Relaxed structures: Fm-3m Cu(100) on I-42d ZnSnP2(100)

10 cells of Cu(100) on 1 of ZnSnP2(100), with [01-3] along [010]; the film is strained by +0.0% and −0.2% in the plane and +0.2% along its normal. The learned potential PET-MAD placed the film on the substrate, for up to three pairs of terminations. DFT then relaxed up to 6 Å on each side of the interface, with the rest of the substrate held and the rest of the film rigid, and the same atoms of each slab alone.

The interface (Cu70P32Sn16Zn16), relaxed in r2SCAN+rVV10:
134
Lattice="5.6306 0 0 0 11.2849 0 0 0 48" pbc="T T F"
P 1.908 7.796 7.002
P 3.415 9.414 6.972
Sn 2.365 0.152 8.386
Sn 5.529 8.641 8.424
Zn 2.511 6.189 8.598
Zn 0.534 2.205 8.866
P 1.469 4.253 9.616
P 4.263 1.264 9.801
P 4.208 7.052 9.893
P 1.33 9.898 10.092
Sn 2.878 2.81 11.229
Sn 0.032 5.601 11.271
Zn 2.808 8.47 11.25
Zn 5.595 11.284 11.318
P 4.223 9.874 12.553
P 1.285 1.411 12.677
P 1.531 7.053 12.677
P 4.223 4.232 12.8
Sn 2.815 0 14.084
Zn 0 2.821 14.084
Zn 2.815 5.642 14.084
Sn 0 8.464 14.084
P 1.408 4.232 15.369
P 4.346 1.411 15.492
P 4.1 7.053 15.492
P 1.408 9.874 15.615
Zn 0 0 16.9
Sn 2.815 2.821 16.9
Sn 0 5.642 16.9
Zn 2.815 8.464 16.9
P 4.223 9.874 18.184
P 1.285 1.411 18.307
P 1.531 7.053 18.307
P 4.223 4.232 18.43
Sn 2.815 0 19.715
Zn 0 2.821 19.715
Zn 2.815 5.642 19.715
Sn 0 8.464 19.715
P 1.408 4.232 20.999
P 4.346 1.411 21.122
P 4.1 7.053 21.122
P 1.408 9.874 21.246
Zn 0 0 22.53
Sn 2.815 2.821 22.53
Sn 0 5.642 22.53
Zn 2.815 8.464 22.53
P 4.223 9.874 23.815
P 1.288 1.411 23.963
P 4.254 4.22 24.044
P 1.555 7.035 23.962
Sn 5.58 8.434 25.315
Zn 0.05 2.89 25.363
Zn 2.913 5.615 25.355
Sn 2.816 11.256 25.371
P 4.376 1.432 26.701
P 1.491 4.284 26.651
P 4.18 7.001 26.83
P 1.33 9.807 26.904
Zn 5.465 11.197 28.147
Sn 2.659 2.614 28.175
Zn 2.694 8.274 28.155
Sn 0.517 6.074 28.256
P 4.942 3.805 29.131
P 3.234 10.514 29.152
Cu 2.303 0.99 30.32
Cu 0.12 2.127 30.443
Cu 2.258 6.668 30.351
Cu 1.271 9.979 30.411
Cu 1.143 4.42 30.546
Cu 4.474 5.591 30.473
Cu 0.1 7.746 30.471
Cu 3.524 8.764 30.501
Cu 3.338 3.266 30.603
Cu 4.782 11.165 30.561
Cu 2.943 10.577 32.232
Cu 0.716 0.444 32.27
Cu 4.026 1.545 32.265
Cu 1.746 2.673 32.305
Cu 5.101 3.83 32.295
Cu 2.834 4.994 32.267
Cu 0.624 6.099 32.298
Cu 4.006 7.188 32.262
Cu 1.78 8.319 32.268
Cu 5.209 9.428 32.252
Cu 3.475 8.901 34.034
Cu 1.23 10.024 34.043
Cu 4.608 11.137 34.037
Cu 2.357 0.979 34.06
Cu 0.07 2.123 34.061
Cu 3.444 3.261 34.057
Cu 1.189 4.382 34.057
Cu 4.566 5.515 34.057
Cu 2.329 6.652 34.078
Cu 0.078 7.767 34.074
Cu 0.645 0.432 35.845
Cu 4.023 1.56 35.845
Cu 1.771 2.689 35.845
Cu 5.149 3.817 35.845
Cu 2.897 4.946 35.845
Cu 0.645 6.074 35.845
Cu 4.023 7.203 35.845
Cu 1.771 8.331 35.845
Cu 5.149 9.46 35.845
Cu 2.897 10.588 35.845
Cu 2.334 0.997 37.602
Cu 0.082 2.125 37.602
Cu 3.46 3.253 37.602
Cu 1.208 4.382 37.602
Cu 4.586 5.51 37.602
Cu 2.334 6.639 37.602
Cu 0.082 7.767 37.602
Cu 3.46 8.896 37.602
Cu 1.208 10.024 37.602
Cu 4.586 11.153 37.602
Cu 0.643 0.43 39.382
Cu 4.021 1.558 39.382
Cu 1.769 2.687 39.382
Cu 5.147 3.815 39.382
Cu 2.895 4.944 39.382
Cu 0.643 6.072 39.382
Cu 4.021 7.201 39.382
Cu 1.769 8.329 39.382
Cu 5.147 9.458 39.382
Cu 2.895 10.586 39.382
Cu 2.332 0.993 41.103
Cu 0.08 2.122 41.103
Cu 3.458 3.25 41.103
Cu 1.206 4.379 41.103
Cu 4.585 5.507 41.103
Cu 2.332 6.636 41.103
Cu 0.08 7.764 41.103
Cu 3.458 8.893 41.103
Cu 1.206 10.021 41.103
Cu 4.585 11.149 41.103

The strained slab of Fm-3m Cu(100) alone (Cu70), relaxed in r2SCAN+rVV10:
70
Lattice="5.6306 0 0 0 11.2849 0 0 0 24" pbc="T T F"
Cu 2.33 0.997 6.71
Cu 0.077 2.126 6.71
Cu 3.455 3.255 6.71
Cu 1.203 4.383 6.711
Cu 4.581 5.512 6.711
Cu 2.329 6.64 6.711
Cu 0.078 7.767 6.711
Cu 3.457 8.895 6.71
Cu 1.204 10.024 6.71
Cu 4.582 11.153 6.71
Cu 0.641 0.433 8.439
Cu 4.019 1.561 8.439
Cu 1.766 2.69 8.44
Cu 5.144 3.819 8.44
Cu 2.893 4.947 8.441
Cu 0.64 6.075 8.442
Cu 4.019 7.204 8.442
Cu 1.767 8.332 8.442
Cu 5.145 9.461 8.441
Cu 2.893 10.589 8.44
Cu 2.33 0.997 10.223
Cu 0.078 2.126 10.223
Cu 3.456 3.254 10.223
Cu 1.204 4.382 10.223
Cu 4.582 5.511 10.223
Cu 2.33 6.64 10.223
Cu 0.078 7.769 10.223
Cu 3.456 8.897 10.223
Cu 1.204 10.026 10.223
Cu 4.582 11.154 10.223
Cu 0.641 0.433 12.002
Cu 4.02 1.562 12.002
Cu 1.767 2.69 12.002
Cu 5.146 3.819 12.002
Cu 2.893 4.947 12.002
Cu 0.641 6.076 12.002
Cu 4.02 7.204 12.002
Cu 1.767 8.333 12.002
Cu 5.146 9.461 12.002
Cu 2.893 10.59 12.002
Cu 2.33 0.998 13.759
Cu 0.078 2.127 13.759
Cu 3.456 3.255 13.759
Cu 1.204 4.383 13.759
Cu 4.582 5.512 13.759
Cu 2.33 6.64 13.759
Cu 0.078 7.769 13.759
Cu 3.456 8.897 13.759
Cu 1.204 10.026 13.759
Cu 4.582 11.154 13.759
Cu 0.639 0.431 15.539
Cu 4.017 1.56 15.539
Cu 1.765 2.688 15.539
Cu 5.144 3.817 15.539
Cu 2.891 4.945 15.539
Cu 0.639 6.074 15.539
Cu 4.017 7.202 15.539
Cu 1.765 8.331 15.539
Cu 5.144 9.459 15.539
Cu 2.891 10.588 15.539
Cu 2.329 0.995 17.26
Cu 0.076 2.123 17.26
Cu 3.455 3.252 17.26
Cu 1.202 4.38 17.26
Cu 4.581 5.509 17.26
Cu 2.329 6.637 17.26
Cu 0.076 7.766 17.26
Cu 3.455 8.894 17.26
Cu 1.202 10.023 17.26
Cu 4.581 11.151 17.26
